Relaxed crystal structures

Ba3Se2O9 (P63/mmc), relaxed in r2SCAN:
{"group": "P6_3/mmc", "cell": {"a": 5.698, "c": 14.076}, "sites": [["Ba", "2c", "1/3", "2/3", 0.25], ["Ba", "4f", "1/3", "2/3", 0.5684], ["Se", "4e", 0, 0, 0.1523], ["O", "6h", 0.8597, 0.7194, 0.25], ["O", "12k", 0.1543, 0.3086, 0.0957]]}

Ra3Te2O9 (P63/mmc), relaxed in r2SCAN:
{"group": "P6_3/mmc", "cell": {"a": 6.011, "c": 14.575}, "sites": [["Ra", "2c", "1/3", "2/3", 0.25], ["Ra", "4f", "1/3", "2/3", 0.5624], ["Te", "4e", 0, 0, 0.1506], ["O", "6h", 0.8606, 0.7212, 0.25], ["O", "12k", 0.1595, 0.319, 0.0925]]}

Ra3Se2O9 (P63/mmc), relaxed in r2SCAN:
{"group": "P6_3/mmc", "cell": {"a": 5.848, "c": 14.307}, "sites": [["Ra", "2c", "1/3", "2/3", 0.25], ["Ra", "4f", "1/3", "2/3", 0.57], ["Se", "4e", 0, 0, 0.1532], ["O", "6h", 0.863, 0.726, 0.25], ["O", "12k", 0.1502, 0.3004, 0.0971]]}

Sr3Te2O9 (P63/mmc), relaxed in r2SCAN:
{"group": "P6_3/mmc", "cell": {"a": 5.658, "c": 13.96}, "sites": [["Sr", "2c", "1/3", "2/3", 0.25], ["Sr", "4f", "1/3", "2/3", 0.5549], ["Te", "4e", 0, 0, 0.1478], ["O", "6h", 0.8522, 0.7044, 0.25], ["O", "12k", 0.1696, 0.3392, 0.0891]]}

Sr3Se2O9 (P63/mmc), relaxed in r2SCAN:
{"group": "P6_3/mmc", "cell": {"a": 5.444, "c": 13.642}, "sites": [["Sr", "2c", "1/3", "2/3", 0.25], ["Sr", "4f", "1/3", "2/3", 0.5646], ["Se", "4e", 0, 0, 0.1504], ["O", "6h", 0.8536, 0.7072, 0.25], ["O", "12k", 0.1617, 0.3234, 0.0933]]}
